Relaxed crystal structures

GdAu3O6 (P-3m1), relaxed in r2SCAN:
{"group": "P-3m1", "cell": {"a": 6.42, "c": 4.041}, "sites": [["Gd", "1b", 0, 0, 0.5], ["Au", "3e", 0.5, 0, 0], ["O", "6i", 0.1837, 0.8163, 0.2278]]}

GdAu3O6 (P-3m1), relaxed in HSE06:
{"group": "P-3m1", "cell": {"a": 6.368, "c": 4.143}, "sites": [["Gd", "1b", 0, 0, 0.5], ["Au", "3e", 0.5, 0, 0], ["O", "6i", 0.1836, 0.8164, 0.2219]]}

Gd3Au5O12 (C2/c), relaxed in r2SCAN:
{"group": "C2/c", "cell": {"a": 8.284, "b": 10.108, "c": 13.414, "beta": 107.19}, "sites": [["Gd", "8f", 0.1702, 0.8742, 0.0865], ["Gd", "4e", 0, 0.6319, 0.25], ["Au", "4b", 0, 0.5, 0], ["Au", "8f", 0.0935, 0.2444, 0.1611], ["Au", "8f", 0.3423, 0.4941, 0.1639], ["O", "8f", 0.4382, 0.3246, 0.1376], ["O", "8f", 0.0698, 0.3155, 0.4705], ["O", "8f", 0.7462, 0.3273, 0.7982], ["O", "8f", 0.1446, 0.4555, 0.9081], ["O", "8f", 0.821, 0.4164, 0.2694], ["O", "8f", 0.5025, 0.4281, 0.5931]]}

GdFe3O6 (Pnma), relaxed in r2SCAN:
{"group": "Pnma", "cell": {"a": 9.206, "b": 8.803, "c": 10.874}, "sites": [["Gd", "8d", 0.7574, 0.5565, 0.6555], ["Fe", "4c", 0.4101, 0.25, 0.0997], ["Fe", "8d", 0.4144, 0.5868, 0.1053], ["Fe", "4c", 0.4436, 0.25, 0.6328], ["Fe", "8d", 0.4333, 0.5875, 0.6077], ["O", "4c", 0.2086, 0.25, 0.1721], ["O", "8d", 0.2057, 0.577, 0.1546], ["O", "4c", 0.122, 0.25, 0.465], ["O", "8d", 0.1157, 0.5816, 0.4812], ["O", "4c", 0.524, 0.25, 0.79], ["O", "8d", 0.5246, 0.5777, 0.7813], ["O", "4c", 0.4102, 0.25, 0.4202], ["O", "8d", 0.4227, 0.5854, 0.429]]}

GdAu3O6 (P-1), relaxed in r2SCAN:
{"group": "P-1", "cell": {"a": 6.041, "b": 6.582, "c": 15.715, "alpha": 97.81, "beta": 89.97, "gamma": 117.12}, "sites": [["Gd", "2i", 0.6685, 0.334, 0.0487], ["Gd", "2i", 0.0063, 0.004, 0.3724], ["Au", "1a", 0, 0, 0], ["Au", "2i", 0.3554, 0.6667, 0.3331], ["Au", "2i", 0.1547, 0.3294, 0.1642], ["Au", "1f", 0.5, 0, 0.5], ["Au", "2i", 0.1756, 0.8428, 0.1676], ["Au", "1h", 0.5, 0.5, 0.5], ["Au", "2i", 0.661, 0.8244, 0.1609], ["Au", "1g", 0, 0.5, 0.5], ["O", "2i", 0.2814, 0.9641, 0.053], ["O", "2i", 0.6322, 0.6546, 0.3966], ["O", "2i", 0.9128, 0.2788, 0.722], ["O", "2i", 0.7066, 0.7242, 0.0362], ["O", "2i", 0.0854, 0.4067, 0.3824], ["O", "2i", 0.3625, 0.0844, 0.7162], ["O", "2i", 0.7837, 0.1569, 0.1479], ["O", "2i", 0.1234, 0.8387, 0.495], ["O", "2i", 0.4728, 0.5123, 0.8351], ["O", "2i", 0.1914, 0.1236, 0.2379], ["O", "2i", 0.5764, 0.8036, 0.5698], ["O", "2i", 0.8867, 0.4583, 0.9099]]}

GdAu3O6 (P63/mmc), relaxed in r2SCAN:
{"group": "P6_3/mmc", "cell": {"a": 6.13, "c": 9.585}, "sites": [["Gd", "2b", 0, 0, 0.25], ["Au", "6g", 0.5, 0, 0], ["O", "12k", 0.1764, 0.3528, 0.1049]]}

GdAu3O6 (P31m), relaxed in HSE06:
{"group": "P31m", "cell": {"a": 11.13, "c": 3.754}, "sites": [["Gd", "1a", 0, 0, 0], ["Gd", "2b", "1/3", "2/3", 0.2124], ["Au", "3c", 0.4834, 0, 0.5255], ["Au", "6d", 0.1591, 0.8262, 0.617], ["O", "3c", 0.1532, 0, 0.506], ["O", "3c", 0.7845, 0, 0.9304], ["O", "6d", 0.139, 0.4523, 0.2929], ["O", "6d", 0.1647, 0.6541, 0.7286]]}
